Relaxed structures from a DFT study of the reaction CH3O3S* + H* → MeSO3H at a full inhibitor layer of methanesulfonic acid (bound by MeSO3H + NH2* → CH3SO3* + NH3; 3.4 per nm²) on amorphous Si3N4 with 4.3 NH2 and 4.3 NH per nm²

They can include metastable forms and reference structures, such as a clean host or a free molecule. Learned potentials proposed many of the starting structures, and made any amorphous part.

A slab (C3H28N42O9S3Si31), relaxed in r2SCAN+rVV10 with the first 39 atoms held:
116
Lattice="10.7284 0 0 0.5929 10.8538 0 0 0 27.5" pbc="T T F"
H 2.188 4.547 6
H 5.754 2.33 6.18
H 10.494 4.261 6.169
H 3.997 7.335 6.398
H 6.981 8.052 6.417
H 3.483 2.948 6.589
H 6.258 10.457 6.727
H 5.228 4.859 6.786
Si 1.007 4.577 6.898
H 1.956 8.568 7.009
H 10.335 1.802 7.178
N 3.734 6.919 7.282
Si 5.192 1.868 7.478
N 3.711 2.662 7.536
N 8.811 6.255 7.483
H 2.967 10.382 7.474
N 5.474 0.144 7.553
H 8.732 0.884 7.605
H 11.187 8.916 7.608
N 0.959 6.191 7.706
Si 7.428 7.49 7.714
N 8.138 0.096 7.828
Si 4.791 5.75 7.882
Si 2.231 7.385 7.867
N 10.335 8.554 8.019
N 1.193 3.546 8.275
Si 10.277 6.88 8.401
N 3.258 10.443 8.433
Si 10.619 2.415 8.501
N 6.178 6.616 8.522
Si 6.697 0.455 8.707
N 6.376 2.136 8.839
Si 2.889 3.427 8.774
Si 9.291 9.658 8.783
Si 8.696 4.95 8.914
N 7.897 8.588 8.904
N 9.094 3.269 8.985
N 3.942 4.813 9.137
N 2.371 7.853 9.543
Si 2.264 0.799 9.619
N 0.541 1.141 9.567
Si 3.47 9.263 9.639
Si 7.498 3.029 9.829
N 9.796 5.958 9.799
N 7.26 4.732 9.866
N 3.081 2.269 10.004
N 4.97 8.644 10.039
Si 6.619 8.934 10.009
Si 6.406 6.174 10.195
N 7.101 10.533 10.345
N 9.645 10.516 10.316
Si 3.933 5.082 10.832
N 3.426 10.564 10.81
Si 10.526 0.265 10.905
N 7.037 7.583 11.025
Si 1.953 7.059 11.103
N 5.013 6.287 11.231
N 2.31 5.333 11.288
N 7.768 2.461 11.439
Si 9.999 5.729 11.502
Si 8.422 10.345 11.512
Si 3.668 2.445 11.629
N 4.658 3.791 11.646
Si 4.678 7.929 11.638
N 0.971 9.681 11.61
N 11.102 7.052 11.745
N 10.543 4.095 11.804
N 3.026 7.984 12.137
N 4.762 1.246 12.182
Si 8.183 7.413 12.171
N 10.494 1.346 12.288
Si 9.451 2.773 12.337
Si 1.445 4.227 12.333
Si 4.394 10.689 12.259
N 8.97 8.868 12.369
Si 6.469 1.741 12.472
Si 10.672 8.567 12.453
N 2.226 2.696 12.587
H 4.9 4.107 12.583
N 8.709 5.952 12.572
N 5.286 9.238 12.635
Si 2.145 9.353 12.844
N 7.369 0.369 12.885
Si 1.294 1.374 13.213
N 2.955 10.816 13.313
H 5.422 9.107 13.633
H 7.521 0.007 13.816
O 6.261 2.754 13.808
O 1.378 4.967 13.869
N 0.885 8.787 13.881
N 9.136 3.139 13.954
H 8.79 4.078 14.109
O 3.803 5.154 14.26
H 8.721 2.449 14.564
H 1.042 8.045 14.553
O 0.948 1.77 14.792
S 2.513 5.373 14.868
O 4.354 2.106 15.234
S 5.776 2.281 15.239
O 9.624 0.528 15.37
O 2.226 6.694 15.353
O 6.595 1.181 15.66
H 5.671 4.568 15.713
S 10.777 1.157 15.939
H 2.544 3.256 15.859
H 1.856 10.012 15.85
H 7.277 3.854 16.124
C 6.197 3.724 16.155
C 2.264 4.25 16.189
H 1.217 4.286 16.482
C 1.717 10.784 16.603
H 2.066 0.404 16.869
O 10.606 2.2 16.904
H 2.907 4.589 17.001
H 5.868 3.545 17.178
H 1.218 10.378 17.482
